Relaxed point defects in Ag2ZnSnTe4 (I-4)

Each is one defect in a periodic cell, named by the atoms that it adds and removes. Nearby atoms may have rearranged, and its site needn't be the most stable one. Unless it was free, the lattice is the bulk crystal's, which may come from another functional.

Ag in place of one Te atom (Ag13Sn6Te23Zn6, charge -2, atomic moments summing to 0.7 μB), loosely relaxed in r2SCAN+rVV10:
48
Lattice="3.1941 -9.5824 -6.19 3.1941 9.5824 -6.19 9.5824 -3.1941 6.19" pbc="T T T"
Ag 6.332 0.137 -12.202
Ag 6.339 -3.044 -9.334
Ag 6.652 2.418 -8.51
Te 11.385 -1.753 -7.932
Te 5.078 4.711 -7.768
Te 7.868 -4.758 -7.671
Te 4.762 -1.477 -7.602
Ag 8.542 1.316 -6.861
Zn 6.112 0.654 -6.611
Zn 12.697 -0.154 -6.368
Ag 9.519 -2.947 -6.266
Ag 3.23 3.366 -6.223
Zn 6.273 6.415 -6.236
Zn 6.424 -6.373 -6.141
Ag 3.303 -3.381 -6.009
Te 10.835 1.329 -5.207
Te 7.617 -1.389 -4.982
Te 8.04 -7.983 -4.854
Te 11.122 -4.744 -4.796
Te 7.793 4.877 -4.676
Te 4.911 8.035 -4.678
Te 4.584 1.536 -4.588
Te 14.3 -1.365 -4.542
Te 4.794 -5.149 -4.446
Ag 9.618 -6.465 -3.184
Sn 6.349 -3.164 -3.236
Ag 9.425 -0.141 -3.24
Sn 12.642 2.874 -3.186
Sn 12.741 -3.199 -3.147
Sn 6.252 3.17 -3.086
Ag 3.023 -0.156 -3.008
Sn 6.426 -9.394 -2.947
Te 8.173 -4.611 -1.651
Te 11.148 -1.533 -1.563
Te 8.093 1.704 -1.585
Te 11.13 -8.044 -1.462
Te 4.775 -1.679 -1.469
Te 1.623 1.669 -1.435
Te 11.307 4.704 -1.405
Ag 6.523 -0.044 -0.095
Zn 9.543 3.345 -0.068
Zn 9.755 -3.18 -0.04
Ag 6.589 -5.846 0.144
Te 8.125 -1.696 1.426
Te 11.077 -4.875 1.465
Te 11.061 1.743 1.459
Ag 6.637 -3.461 2.982
Sn 9.594 0.012 3.089

Ag in place of one Zn atom (Ag13Sn6Te24Zn5, charge -1), relaxed in r2SCAN+rVV10:
48
Lattice="3.1941 -9.5824 -6.19 3.1941 9.5824 -6.19 9.5824 -3.1941 6.19" pbc="T T T"
Ag 6.379 -0.013 -12.36
Ag 6.376 -3.209 -9.343
Te 7.908 -4.791 -7.654
Te 4.797 -1.625 -7.737
Te 11.212 -1.538 -7.685
Te 7.973 1.608 -7.72
Te 4.861 4.846 -7.669
Zn 6.392 -6.364 -6.186
Ag 9.579 -3.182 -6.175
Ag 6.371 -0.015 -6.197
Zn 12.764 -0.033 -6.184
Ag 3.221 3.222 -6.172
Ag 9.596 3.182 -6.181
Te 7.974 -7.931 -4.774
Te 11.211 -4.86 -4.749
Te 4.858 -4.814 -4.72
Te 14.308 -1.555 -4.694
Te 11.234 1.523 -4.698
Te 7.925 4.82 -4.701
Te 4.867 7.937 -4.708
Te 7.998 -1.57 -4.635
Te 4.777 1.576 -4.647
Sn 6.397 -9.516 -3.112
Ag 3.208 -6.367 -3.131
Ag 9.572 -6.385 -3.122
Sn 6.446 -3.202 -3.082
Sn 12.762 -3.246 -3.097
Ag 3.164 0.01 -3.061
Ag 9.63 -0.027 -3.055
Sn 6.325 3.203 -3.08
Sn 12.778 3.192 -3.089
Ag 9.561 6.389 -3.104
Te 11.084 -8.056 -1.486
Te 4.743 -1.67 -1.489
Te 8.042 1.661 -1.512
Te 11.117 4.741 -1.476
Te 8.072 -4.768 -1.445
Te 11.174 -1.662 -1.443
Te 1.627 1.666 -1.448
Ag 12.745 -6.41 -0.032
Zn 3.211 -3.196 0.014
Zn 9.604 -3.197 0.004
Ag 6.422 -0.025 -0.047
Zn 9.562 3.185 -0.012
Te 11.143 -4.743 1.491
Te 8.036 -1.672 1.476
Te 11.098 1.638 1.454
Sn 9.566 -0.001 3.097

Ag in place of one Sn atom (Ag13Sn5Te24Zn6, charge -3), relaxed in r2SCAN+rVV10:
48
Lattice="3.1941 -9.5824 -6.19 3.1941 9.5824 -6.19 9.5824 -3.1941 6.19" pbc="T T T"
Ag 6.506 -3.237 -9.246
Ag 6.338 3.168 -9.186
Te 4.869 -1.598 -7.716
Te 11.215 -1.564 -7.656
Te 7.968 -4.878 -7.649
Te 7.922 1.515 -7.596
Te 4.83 4.891 -7.608
Zn 6.393 -6.236 -6.202
Ag 9.499 -3.198 -6.173
Zn 12.771 -0.021 -6.188
Zn 6.23 0.018 -6.131
Te 7.907 -7.943 -4.764
Te 11.273 -4.861 -4.802
Te 14.323 -1.567 -4.687
Te 7.895 -1.502 -4.707
Te 11.221 1.533 -4.735
Te 4.858 1.601 -4.704
Te 7.922 4.816 -4.689
Te 4.88 7.922 -4.728
Te 4.774 -4.853 -4.626
Ag 9.604 -6.392 -3.194
Ag 3.211 0.073 -3.184
Sn 6.376 -9.556 -3.085
Sn 12.752 -3.254 -3.087
Sn 6.364 -3.147 -3.088
Ag 9.519 0.067 -3.069
Ag 6.389 3.195 -3.09
Sn 12.772 3.191 -3.1
Ag 9.532 6.342 -3.112
Te 11.116 -8.052 -1.506
Te 8.067 -4.74 -1.545
Te 11.09 -1.652 -1.545
Te 4.728 -1.567 -1.498
Te 8.017 1.67 -1.482
Te 11.107 4.701 -1.463
Te 1.671 1.669 -1.447
Ag 12.774 -6.395 -0.013
Ag 6.378 -6.32 -0.007
Zn 3.351 -3.208 0.042
Zn 9.577 -3.188 -0.026
Ag 12.78 -0.078 -0.03
Ag 6.483 -0.005 0.008
Zn 9.593 3.016 -0.023
Te 11.127 -4.72 1.47
Te 8.051 -1.705 1.533
Te 11.226 1.64 1.508
Sn 9.634 -0.005 3.073
Ag 9.589 -3.218 6.17

Ag in place of one Sn atom (Ag13Sn5Te24Zn6, charge -2, atomic moments summing to 0.7 μB), relaxed in r2SCAN+rVV10:
48
Lattice="3.1941 -9.5824 -6.19 3.1941 9.5824 -6.19 9.5824 -3.1941 6.19" pbc="T T T"
Sn 9.564 0.018 -9.267
Ag 6.507 -3.253 -9.24
Ag 6.348 3.179 -9.197
Te 4.859 -1.613 -7.721
Te 11.218 -1.568 -7.659
Te 7.999 -4.891 -7.632
Te 7.926 1.529 -7.602
Te 4.836 4.89 -7.613
Zn 6.405 -6.273 -6.194
Ag 9.506 -3.179 -6.159
Zn 6.235 0.021 -6.176
Zn 12.767 -0.019 -6.193
Ag 3.209 3.124 -6.213
Ag 3.212 9.551 -6.196
Te 7.915 -7.96 -4.75
Te 11.26 -4.853 -4.785
Te 4.789 -4.858 -4.651
Te 14.334 -1.555 -4.698
Te 7.88 -1.488 -4.713
Te 11.21 1.537 -4.73
Te 4.852 1.571 -4.702
Te 7.927 4.819 -4.682
Te 4.88 7.903 -4.718
Ag 9.603 -6.4 -3.184
Ag 3.203 0.063 -3.161
Sn 6.363 -3.16 -3.091
Sn 12.764 -3.233 -3.103
Ag 9.51 0.065 -3.07
Ag 6.378 3.195 -3.117
Ag 9.539 6.344 -3.108
Te 11.117 -8.046 -1.499
Te 8.068 -4.743 -1.547
Te 4.732 -1.577 -1.498
Te 11.096 -1.635 -1.534
Te 7.985 1.688 -1.476
Te 11.115 4.714 -1.467
Te 1.667 1.663 -1.448
Ag 12.767 -6.393 0.002
Ag 6.383 -6.312 -0.007
Zn 3.346 -3.211 0.033
Zn 9.573 -3.188 -0.034
Ag 6.481 -0.014 0.014
Zn 9.587 3.061 -0.031
Te 11.123 -4.714 1.472
Te 8.05 -1.702 1.526
Te 11.211 1.638 1.496
Sn 9.579 -6.392 3.086
Sn 9.622 -0.005 3.082

Zn in place of one Te atom (Ag12Sn6Te23Zn7, charge -2), loosely relaxed in r2SCAN+rVV10:
48
Lattice="3.1941 -9.5824 -6.19 3.1941 9.5824 -6.19 9.5824 -3.1941 6.19" pbc="T T T"
Ag 6.271 0.258 -12.155
Ag 6.347 -3.063 -9.304
Ag 6.634 2.605 -8.389
Te 11.417 -1.764 -7.933
Te 7.872 -4.774 -7.657
Te 4.832 -1.423 -7.599
Te 5.045 4.806 -7.595
Zn 8.537 1.299 -7.163
Zn 6.251 0.626 -6.504
Zn 12.596 -0.069 -6.363
Ag 9.573 -2.997 -6.278
Ag 3.218 3.299 -6.168
Zn 6.397 -6.382 -6.148
Ag 3.326 -3.336 -6.074
Zn 6.317 6.494 -6.123
Te 10.531 1.313 -5.379
Te 7.712 -1.415 -4.955
Te 8.073 -8.006 -4.916
Te 11.168 -4.758 -4.77
Te 4.872 8.095 -4.658
Te 4.654 1.502 -4.587
Te 7.84 4.957 -4.575
Te 4.738 -5.158 -4.475
Te 14.247 -1.269 -4.481
Sn 6.302 -3.167 -3.269
Ag 9.613 -6.473 -3.204
Ag 9.482 -0.129 -3.214
Sn 12.612 2.699 -3.201
Sn 12.745 -3.17 -3.112
Sn 6.276 3.185 -3.087
Sn 6.528 -9.443 -3.023
Ag 2.959 -0.225 -3.019
Te 8.104 -4.641 -1.689
Te 8.145 1.747 -1.588
Te 11.113 -8.048 -1.467
Te 4.775 -1.654 -1.477
Te 11.111 -1.57 -1.511
Te 1.625 1.647 -1.459
Te 11.457 4.658 -1.37
Ag 6.62 -0.059 -0.175
Ag 6.328 -5.851 -0.057
Zn 9.616 3.378 -0.062
Zn 9.712 -3.255 -0.022
Te 8.109 -1.725 1.422
Te 11.041 -4.946 1.462
Te 11.07 1.725 1.478
Ag 6.753 -3.507 3.072
Sn 9.575 -0.007 3.081

Zn in place of one Te atom (Ag12Sn6Te23Zn7, charge -4), relaxed in r2SCAN+rVV10:
48
Lattice="3.1941 -9.5824 -6.19 3.1941 9.5824 -6.19 9.5824 -3.1941 6.19" pbc="T T T"
Ag 6.293 0.187 -12.14
Ag 6.296 -3.091 -9.218
Sn 9.722 0.043 -9.099
Ag 6.853 2.696 -8.254
Te 11.606 -1.755 -7.933
Te 7.823 -4.808 -7.563
Te 4.801 -1.38 -7.55
Te 5.023 4.779 -7.547
Zn 8.582 1.067 -7.028
Zn 6.163 0.752 -6.607
Ag 9.681 -3.027 -6.422
Zn 12.659 -0.066 -6.253
Zn 6.305 6.464 -6.053
Zn 6.299 -6.412 -6.014
Ag 3.324 -3.373 -5.986
Te 7.921 -1.059 -5.502
Te 10.772 1.592 -5.394
Te 8.022 -7.995 -4.781
Te 11.113 -4.797 -4.787
Te 4.619 1.571 -4.623
Te 4.846 8.037 -4.571
Te 7.877 4.932 -4.52
Te 14.32 -1.275 -4.448
Te 4.678 -5.216 -4.349
Sn 6.476 -3.095 -3.399
Ag 9.529 0.025 -3.438
Sn 12.743 -3.188 -3.163
Sn 12.708 2.786 -3.234
Ag 9.562 -6.402 -3.093
Sn 6.242 3.214 -3.062
Ag 3.134 -0.169 -2.977
Te 10.997 -1.59 -1.652
Te 8.056 1.638 -1.609
Te 11.152 -8.035 -1.456
Te 7.999 -4.753 -1.507
Te 4.746 -1.791 -1.44
Te 1.647 1.614 -1.441
Te 11.401 4.619 -1.335
Ag 5.818 -5.998 -0.396
Zn 9.685 -3.315 -0.088
Ag 6.436 -0.077 -0.112
Ag 12.658 0.068 -0.09
Zn 9.52 3.289 -0.085
Te 8.158 -1.684 1.368
Te 11.144 -4.824 1.493
Te 11.05 1.722 1.493
Ag 6.864 -3.498 3.005
Sn 9.589 -0.025 3.116

Zn in place of one Te atom (Ag12Sn6Te23Zn7, charge -3, atomic moments summing to 0.6 μB), loosely relaxed in r2SCAN+rVV10:
48
Lattice="3.1941 -9.5824 -6.19 3.1941 9.5824 -6.19 9.5824 -3.1941 6.19" pbc="T T T"
Ag 6.301 0.152 -12.178
Ag 6.317 -3.077 -9.237
Sn 9.705 0 -9.139
Ag 6.866 2.707 -8.244
Te 11.557 -1.789 -7.926
Te 7.826 -4.787 -7.566
Te 4.815 -1.377 -7.569
Te 4.995 4.754 -7.622
Zn 8.564 1.042 -7.058
Zn 6.164 0.746 -6.58
Ag 9.628 -3.006 -6.359
Zn 12.658 -0.104 -6.273
Zn 6.304 6.446 -6.16
Zn 6.321 -6.415 -6.038
Ag 3.317 -3.372 -6.003
Te 7.92 -1.065 -5.301
Te 10.708 1.466 -5.349
Te 8.011 -8.001 -4.769
Te 11.131 -4.781 -4.77
Te 4.632 1.592 -4.61
Te 7.865 4.95 -4.58
Te 4.862 8.006 -4.638
Te 14.316 -1.319 -4.487
Te 4.702 -5.198 -4.373
Sn 6.449 -3.098 -3.413
Ag 9.525 0.027 -3.257
Sn 12.702 2.814 -3.298
Ag 9.587 -6.416 -3.097
Sn 12.743 -3.178 -3.149
Sn 6.256 3.25 -3.068
Ag 3.121 -0.133 -2.983
Te 8.01 -4.718 -1.561
Te 11.04 -1.598 -1.589
Te 8.031 1.691 -1.559
Te 4.774 -1.75 -1.493
Te 11.136 -8.049 -1.442
Te 1.637 1.626 -1.438
Te 11.4 4.608 -1.39
Ag 5.904 -6.018 -0.368
Zn 9.679 -3.309 -0.067
Ag 6.436 -0.07 -0.094
Zn 9.546 3.312 -0.074
Ag 12.678 0.093 -0.05
Te 8.149 -1.68 1.374
Te 11.157 -4.814 1.483
Te 11.053 1.739 1.502
Ag 6.827 -3.481 3.002
Sn 9.587 -0.016 3.113

Sn in place of one Te atom (Ag12Sn7Te23Zn6, charge -2), relaxed in r2SCAN+rVV10:
48
Lattice="3.1941 -9.5824 -6.19 3.1941 9.5824 -6.19 9.5824 -3.1941 6.19" pbc="T T T"
Ag 6.382 -3.165 -9.306
Sn 9.431 0.143 -9.12
Te 11.242 -1.586 -7.78
Te 7.914 -4.83 -7.654
Te 4.781 -1.58 -7.659
Te 4.904 4.844 -7.609
Sn 7.814 1.772 -7.546
Zn 6.315 0.118 -6.313
Ag 9.567 -3.11 -6.2
Zn 12.691 -0.095 -6.209
Ag 3.227 3.207 -6.152
Zn 6.459 -6.44 -6.148
Zn 6.435 6.372 -6.126
Ag 3.248 9.519 -6.144
Te 11.103 1.55 -4.881
Te 7.839 -1.45 -4.816
Te 7.953 -8.031 -4.715
Te 4.886 -4.875 -4.729
Te 11.187 -4.824 -4.728
Te 14.355 -1.536 -4.722
Te 7.985 4.83 -4.663
Te 4.919 7.912 -4.67
Te 4.753 1.494 -4.626
Ag 9.587 -6.45 -3.152
Ag 9.574 -0.027 -3.199
Ag 3.184 -6.327 -3.113
Sn 6.478 -3.205 -3.123
Sn 12.787 -3.191 -3.119
Sn 12.727 3.072 -3.093
Sn 6.357 3.194 -3.103
Ag 3.15 -0.085 -3.012
Te 11.084 -8.098 -1.475
Te 8.167 -4.739 -1.489
Te 4.785 -1.707 -1.462
Te 11.15 -1.585 -1.522
Te 8.064 1.645 -1.52
Te 11.141 4.748 -1.46
Te 1.655 1.642 -1.437
Ag 6.386 -6.287 -0.108
Ag 12.732 -6.466 0.008
Zn 9.702 -3.197 -0.011
Ag 6.443 -0.03 -0.034
Zn 9.55 3.237 -0.023
Te 8.111 -1.675 1.44
Te 11.143 -4.783 1.513
Te 11.1 1.672 1.472
Ag 6.48 -3.188 3.063
Sn 9.598 -0.011 3.112

Sn in place of one Te atom (Ag12Sn7Te23Zn6, charge -1, atomic moments summing to 0.6 μB), relaxed in r2SCAN+rVV10:
48
Lattice="3.1941 -9.5824 -6.19 3.1941 9.5824 -6.19 9.5824 -3.1941 6.19" pbc="T T T"
Ag 6.386 -3.158 -9.301
Sn 9.444 0.143 -9.167
Te 11.218 -1.563 -7.755
Te 7.922 -4.832 -7.669
Te 4.782 -1.589 -7.647
Te 4.849 4.853 -7.621
Sn 7.84 1.772 -7.529
Zn 6.304 0.108 -6.306
Zn 6.474 -6.445 -6.17
Ag 9.57 -3.135 -6.209
Zn 12.734 -0.095 -6.223
Ag 3.208 3.194 -6.145
Zn 6.427 6.366 -6.139
Ag 3.23 9.517 -6.149
Te 7.852 -1.481 -4.813
Te 11.177 1.548 -4.843
Te 7.972 -8.023 -4.728
Te 4.916 -4.884 -4.713
Te 11.194 -4.824 -4.732
Te 14.36 -1.557 -4.689
Te 7.966 4.821 -4.67
Te 4.914 7.911 -4.685
Te 4.755 1.495 -4.632
Ag 9.572 -0.015 -3.201
Ag 9.593 -6.445 -3.149
Ag 3.158 -6.278 -3.121
Sn 6.449 -3.178 -3.115
Sn 12.772 -3.208 -3.099
Sn 12.729 3.13 -3.103
Sn 6.359 3.178 -3.097
Ag 3.137 -0.075 -3.024
Te 11.096 -8.09 -1.479
Te 8.156 -4.707 -1.52
Te 4.768 -1.696 -1.465
Te 11.142 -1.59 -1.52
Te 8.065 1.637 -1.519
Te 11.129 4.734 -1.462
Te 1.645 1.642 -1.434
Ag 6.441 -6.284 -0.099
Ag 12.754 -6.486 0.023
Zn 9.679 -3.183 -0.01
Ag 6.447 -0.04 -0.036
Zn 9.549 3.212 -0.011
Te 11.142 -4.792 1.492
Te 8.093 -1.682 1.457
Te 11.11 1.674 1.481
Ag 6.448 -3.19 3.08
Sn 9.6 -0.012 3.105

Sn in place of one Ag atom (Ag11Sn7Te24Zn6, charge +3), loosely relaxed in r2SCAN+rVV10:
48
Lattice="3.1941 -9.5824 -6.19 3.1941 9.5824 -6.19 9.5824 -3.1941 6.19" pbc="T T T"
Ag 6.387 -3.213 -9.298
Te 11.224 -1.546 -7.652
Te 7.947 1.53 -7.658
Te 7.908 -4.82 -7.645
Te 4.881 -1.584 -7.642
Te 4.812 4.863 -7.642
Zn 6.419 -6.482 -6.263
Ag 9.592 -3.216 -6.199
Zn 6.289 -0.012 -6.099
Te 7.93 -1.564 -4.75
Te 8 -7.899 -4.745
Te 4.879 -4.825 -4.745
Te 11.267 -4.827 -4.75
Te 14.287 -1.598 -4.731
Te 11.194 1.504 -4.737
Te 4.807 1.567 -4.684
Te 4.839 7.896 -4.715
Te 7.957 4.821 -4.648
Sn 6.483 -9.613 -3.209
Sn 3.18 -6.383 -3.119
Ag 9.61 -6.343 -3.128
Ag 3.17 0.014 -3.109
Ag 9.533 -0.006 -3.121
Sn 12.701 -3.272 -2.965
Sn 6.429 -3.117 -2.99
Sn 6.369 3.184 -3.046
Te 11.153 -8.007 -1.536
Te 8.068 -4.753 -1.48
Te 4.697 -1.607 -1.468
Te 11.073 -1.622 -1.471
Te 1.625 1.627 -1.492
Te 8.043 1.629 -1.475
Te 11.126 4.723 -1.447
Zn 9.578 -9.487 -0.092
Ag 12.74 -6.387 -0.002
Ag 6.397 -6.35 0.009
Zn 9.557 -3.18 0.026
Ag 0.035 -0.03 -0.008
Ag 6.409 -0.017 -0.012
Ag 12.747 -0.04 -0.004
Zn 9.586 3.148 0.004
Zn 3.307 -3.185 0.076
Te 11.142 -4.717 1.461
Te 8.012 -1.662 1.488
Te 11.158 1.653 1.466
Sn 9.504 -6.321 2.994
Ag 6.409 -3.19 3.115
Sn 9.594 -0.01 3.057

Sn in place of one Ag atom (Ag11Sn7Te24Zn6, charge +2, atomic moments summing to 0.7 μB), loosely relaxed in r2SCAN+rVV10:
48
Lattice="3.1941 -9.5824 -6.19 3.1941 9.5824 -6.19 9.5824 -3.1941 6.19" pbc="T T T"
Ag 6.379 -3.229 -9.291
Te 7.932 -4.843 -7.671
Te 4.848 -1.592 -7.658
Te 11.256 -1.591 -7.657
Te 8.021 1.419 -7.586
Te 4.727 4.946 -7.594
Zn 6.436 -6.467 -6.255
Ag 9.584 -3.222 -6.197
Zn 6.304 -0.067 -6.113
Te 4.942 -4.765 -4.803
Te 14.259 -1.614 -4.751
Te 7.977 -7.927 -4.727
Te 11.232 -4.861 -4.733
Te 7.961 -1.55 -4.726
Te 11.212 1.54 -4.725
Te 4.837 1.56 -4.715
Te 7.941 4.839 -4.713
Te 4.834 7.908 -4.692
Sn 6.482 -9.643 -3.155
Sn 3.213 -6.367 -3.057
Ag 9.597 -6.385 -3.111
Ag 3.191 0.04 -3.109
Ag 9.561 0.024 -3.115
Sn 6.396 3.193 -3.087
Sn 12.706 -3.262 -3.015
Sn 6.444 -3.128 -3.02
Te 11.129 -8.035 -1.499
Te 8.073 -4.75 -1.482
Te 4.713 -1.61 -1.488
Te 11.08 -1.633 -1.487
Te 1.633 1.637 -1.487
Te 8.045 1.645 -1.483
Te 11.094 4.767 -1.447
Zn 9.552 -9.528 -0.055
Ag 12.703 -6.38 0.003
Ag 6.405 -6.347 -0.01
Zn 9.566 -3.178 0.017
Zn 3.255 -3.15 0.043
Ag 12.736 -0.054 0.004
Ag 0.043 -0.024 -0.004
Ag 6.403 -0.006 -0.027
Zn 9.581 3.166 0.003
Te 11.136 -4.699 1.48
Te 8.02 -1.65 1.471
Te 11.135 1.644 1.472
Sn 9.497 -6.295 3.035
Ag 6.402 -3.199 3.065
Sn 9.58 -0.006 3.075

Zn in place of one Ag atom (Ag23Sn12Te48Zn13, charge +1), relaxed in r2SCAN+rVV10:
96
Lattice="-9.5824 -9.5824 -6.19 9.5824 -9.5824 -6.19 6.3883 -6.3883 12.38" pbc="T T T"
Ag -0.008 -15.997 -9.309
Te -1.543 -14.347 -7.69
Te 4.89 -14.284 -7.666
Te 1.531 -17.58 -7.641
Zn -0.009 -19.145 -6.167
Ag 3.225 -15.935 -6.188
Zn -0.015 -12.787 -6.207
Ag 3.177 -9.586 -6.193
Zn 6.407 -12.773 -6.13
Te -7.983 -11.16 -4.76
Te 7.975 -8.002 -4.761
Te 4.839 -17.626 -4.709
Te 1.536 -14.314 -4.719
Te 7.945 -14.338 -4.698
Te -1.554 -11.247 -4.721
Te 4.821 -11.241 -4.711
Te -4.821 -7.93 -4.705
Te 1.538 -7.93 -4.71
Ag 3.178 -19.154 -3.101
Sn -0.004 -15.97 -3.096
Sn 6.38 -15.98 -3.072
Ag -3.204 -12.782 -3.11
Ag 3.177 -12.787 -3.09
Ag 9.58 -12.749 -3.12
Sn 0 -9.602 -3.1
Sn 6.396 -9.643 -3.08
Sn -6.4 -9.525 -3.075
Ag -3.181 -6.385 -3.077
Ag 3.203 -6.402 -3.109
Te 4.729 -20.791 -1.477
Te 1.648 -17.515 -1.475
Te 8.06 -17.52 -1.474
Te -1.663 -14.416 -1.487
Te 4.719 -14.419 -1.472
Te -4.764 -11.14 -1.507
Te 1.655 -11.138 -1.471
Te 8.062 -11.146 -1.452
Te -1.66 -8.062 -1.478
Te 4.76 -8.035 -1.502
Te 1.658 -4.766 -1.478
Ag 6.394 -19.154 0.005
Zn 3.168 -15.958 0.01
Zn 9.606 -15.969 0.003
Ag -0.004 -12.78 0.002
Ag 6.382 -12.789 0.011
Ag 12.755 -12.774 -0.016
Zn -3.216 -9.595 -0.006
Zn 3.212 -9.591 -0.014
Ag -0.003 -6.41 -0.004
Ag 6.365 -6.364 0.007
Zn 3.174 -3.18 -0.044
Te 8.03 -20.817 1.49
Te -1.624 -17.503 1.453
Te 4.73 -17.504 1.471
Te 11.15 -17.508 1.497
Te 1.62 -14.432 1.509
Te 8.041 -14.439 1.475
Te -1.665 -11.149 1.493
Te 4.74 -11.128 1.484
Te 11.121 -11.123 1.48
Te 1.652 -8.061 1.464
Te 8.01 -8.028 1.483
Te 4.695 -4.703 1.47
Sn 3.198 -19.174 3.085
Sn 9.583 -19.154 3.104
Ag -0.022 -15.979 3.122
Ag 6.38 -15.967 3.088
Ag 12.8 -15.972 3.117
Sn -3.256 -12.788 3.083
Sn 3.192 -12.783 3.105
Sn 9.572 -12.78 3.096
Ag -0.001 -9.592 3.088
Ag 6.384 -9.583 3.1
Sn 3.182 -6.395 3.087
Te 1.548 -17.618 4.707
Te 7.911 -17.615 4.709
Te 4.854 -14.319 4.724
Te 11.23 -14.337 4.71
Te 1.492 -11.271 4.714
Te 7.924 -11.227 4.714
Te 4.827 -7.948 4.711
Te 1.526 -4.827 4.682
Te -1.614 -14.374 4.759
Zn 12.787 -12.79 6.141
Ag 3.201 -15.972 6.185
Zn 15.963 -15.968 6.185
Zn -0.017 -12.802 6.241
Zn 6.387 -12.763 6.202
Ag 3.161 -9.604 6.177
Ag 9.607 -9.609 6.188
Zn 6.382 -6.394 6.161
Te 4.816 -4.866 7.641
Te 11.261 -11.277 7.665
Te 4.836 -11.207 7.692
Sn 6.442 -9.575 9.276
Te 4.8 -7.993 10.954

Sn in place of one Zn atom (Ag24Sn13Te48Zn11, charge +2), relaxed in r2SCAN+rVV10:
96
Lattice="-9.5824 -9.5824 -6.19 9.5824 -9.5824 -6.19 6.3883 -6.3883 12.38" pbc="T T T"
Te -1.638 -17.514 -10.935
Ag -0.066 -15.91 -9.34
Te 1.616 -17.525 -7.784
Te -1.54 -14.305 -7.659
Te 4.853 -14.325 -7.673
Ag -3.22 -15.938 -6.227
Zn 6.403 -12.784 -6.201
Zn -0.011 -12.748 -6.185
Ag 3.239 -15.949 -6.149
Te 4.873 -17.627 -4.718
Te -4.839 -14.313 -4.697
Te 1.552 -14.304 -4.73
Te 7.934 -14.315 -4.706
Te 4.83 -11.25 -4.733
Te -1.556 -11.227 -4.703
Te -4.82 -7.902 -4.725
Te 1.554 -7.927 -4.702
Te 1.64 -20.785 -4.59
Sn -6.3 -9.653 -3.174
Sn 6.3 -9.507 -3.165
Sn 6.396 -15.968 -3.08
Ag -3.191 -12.774 -3.101
Ag 3.192 -12.76 -3.095
Ag 9.656 -12.826 -3.147
Sn 0.003 -9.581 -3.091
Ag -3.182 -6.387 -3.087
Ag 3.19 -6.376 -3.096
Ag 3.254 -19.097 -3.047
Sn 0.072 -15.887 -3.008
Te 7.968 -11.221 -1.595
Te 4.735 -20.813 -1.48
Te 8.049 -17.521 -1.472
Te -1.674 -14.398 -1.457
Te 4.722 -14.413 -1.492
Te -4.71 -11.13 -1.455
Te 1.647 -11.14 -1.479
Te -1.647 -8.026 -1.48
Te 4.706 -8.027 -1.453
Te 1.648 -4.751 -1.474
Te 1.663 -17.522 -1.44
Zn 3.182 -22.338 -0.002
Ag 6.393 -19.165 -0.005
Zn 9.603 -15.993 0.001
Zn 3.209 -15.95 0.027
Ag -6.359 -12.802 -0.044
Ag 0.003 -12.767 0.014
Ag 6.349 -12.8 0.04
Zn -3.151 -9.577 0.004
Zn 3.156 -9.59 0.007
Sn 9.58 -9.579 0.006
Ag -0.003 -6.384 0.001
Zn 3.209 -3.22 -0.025
Te 1.65 -1.657 1.441
Te 8.045 -20.821 1.472
Te -1.657 -17.503 1.491
Te 4.748 -17.517 1.478
Te 11.139 -17.516 1.486
Te 1.638 -14.432 1.489
Te 8.03 -14.447 1.457
Te -1.636 -11.122 1.487
Te 4.714 -11.124 1.474
Te 1.632 -8.038 1.48
Te 7.938 -7.962 1.606
Sn 3.185 -19.152 3.095
Sn 9.578 -19.159 3.1
Ag -0.006 -15.974 3.099
Ag 6.379 -15.972 3.097
Ag 12.788 -15.98 3.09
Sn -3.187 -12.774 3.096
Sn 3.188 -12.789 3.109
Ag 0.003 -9.58 3.102
Sn 3.194 -6.398 3.091
Sn 9.498 -12.851 3.178
Ag 6.313 -9.647 3.15
Te 1.536 -17.611 4.716
Te 7.922 -17.609 4.712
Te -1.537 -14.324 4.71
Te 4.856 -14.326 4.718
Te 11.259 -14.339 4.715
Te 1.542 -11.221 4.711
Te 4.847 -7.924 4.726
Te 1.543 -4.853 4.719
Te 7.912 -11.217 4.753
Ag 3.197 -15.971 6.184
Ag 9.572 -15.967 6.187
Zn -0.001 -12.77 6.17
Zn 6.366 -12.789 6.228
Ag 3.191 -9.582 6.191
Ag 9.571 -9.572 6.219
Zn 6.388 -6.387 6.205
Te 4.831 -11.229 7.674
Te 11.226 -11.234 7.675
Te 4.838 -4.843 7.675
Sn 6.388 -9.59 9.289
Te 4.729 -8.04 10.897
Ag 6.39 -6.393 12.343
